Relaxed structures: V2SiN2S2

In V2SiN2S2, every N atom was replaced by P or As. Each began in the structure of V2SiN2S2, and the atoms and the lattice relaxed within its symmetry.

V2SiN2S2 (P-6m2), relaxed in LAK (VASP):
{"group": "P-6m2", "cell": {"a": 3.027, "c": 10.401}, "sites": [["N", "1a", 0, 0, 0], ["N", "1f", "2/3", "1/3", 0.5], ["S", "2g", 0, 0, 0.2681], ["Si", "1b", 0, 0, 0.5], ["V", "2h", "1/3", "2/3", 0.1247]]}

V2SiN2S2 (P-6m2), relaxed in LDA (CP2K):
{"group": "P-6m2", "cell": {"a": 2.973, "c": 10.163}, "sites": [["N", "1a", 0, 0, 0], ["N", "1f", "2/3", "1/3", 0.5], ["S", "2g", 0, 0, 0.2682], ["Si", "1b", 0, 0, 0.5], ["V", "2h", "1/3", "2/3", 0.1244]]}

V2SiP2S2 (P-6m2), unstable to distortion according to a learned potential, relaxed in r2SCAN (VASP):
{"group": "P-6m2", "cell": {"a": 3.538, "c": 10.548}, "sites": [["P", "1a", 0, 0, 0], ["P", "1f", "2/3", "1/3", 0.5], ["S", "2g", 0, 0, 0.2627], ["Si", "1b", 0, 0, 0.5], ["V", "2h", "1/3", "2/3", 0.1379]]}

V2SiP2S2 (P-6m2), unstable to distortion according to a learned potential, relaxed in PBEsol (VASP):
{"group": "P-6m2", "cell": {"a": 3.527, "c": 10.384}, "sites": [["P", "1a", 0, 0, 0], ["P", "1f", "2/3", "1/3", 0.5], ["S", "2g", 0, 0, 0.2635], ["Si", "1b", 0, 0, 0.5], ["V", "2h", "1/3", "2/3", 0.1389]]}

V2SiP2S2 (P-6m2), unstable to distortion according to a learned potential, relaxed in LAK (VASP):
{"group": "P-6m2", "cell": {"a": 3.556, "c": 10.681}, "sites": [["P", "1a", 0, 0, 0], ["P", "1f", "2/3", "1/3", 0.5], ["S", "2g", 0, 0, 0.2621], ["Si", "1b", 0, 0, 0.5], ["V", "2h", "1/3", "2/3", 0.1371]]}

V2SiP2S2 (P-6m2), unstable to distortion according to a learned potential, relaxed in LDA (CP2K):
{"group": "P-6m2", "cell": {"a": 3.495, "c": 10.309}, "sites": [["P", "1a", 0, 0, 0], ["P", "1f", "2/3", "1/3", 0.5], ["S", "2g", 0, 0, 0.2638], ["Si", "1b", 0, 0, 0.5], ["V", "2h", "1/3", "2/3", 0.1394]]}

V2SiAs2S2 (P-6m2), unstable to distortion according to a learned potential, relaxed in PBEsol (VASP):
{"group": "P-6m2", "cell": {"a": 3.661, "c": 10.447}, "sites": [["As", "1a", 0, 0, 0], ["As", "1f", "2/3", "1/3", 0.5], ["S", "2g", 0, 0, 0.264], ["Si", "1b", 0, 0, 0.5], ["V", "2h", "1/3", "2/3", 0.1447]]}

V2SiAs2S2 (P-6m2), unstable to distortion according to a learned potential, relaxed in LAK (VASP):
{"group": "P-6m2", "cell": {"a": 3.699, "c": 10.765}, "sites": [["As", "1a", 0, 0, 0], ["As", "1f", "2/3", "1/3", 0.5], ["S", "2g", 0, 0, 0.2614], ["Si", "1b", 0, 0, 0.5], ["V", "2h", "1/3", "2/3", 0.1414]]}

V2SiAs2S2 (P-6m2), unstable to distortion according to a learned potential, relaxed in LDA (CP2K):
{"group": "P-6m2", "cell": {"a": 3.622, "c": 10.358}, "sites": [["As", "1a", 0, 0, 0], ["As", "1f", "2/3", "1/3", 0.5], ["S", "2g", 0, 0, 0.2644], ["Si", "1b", 0, 0, 0.5], ["V", "2h", "1/3", "2/3", 0.1451]]}
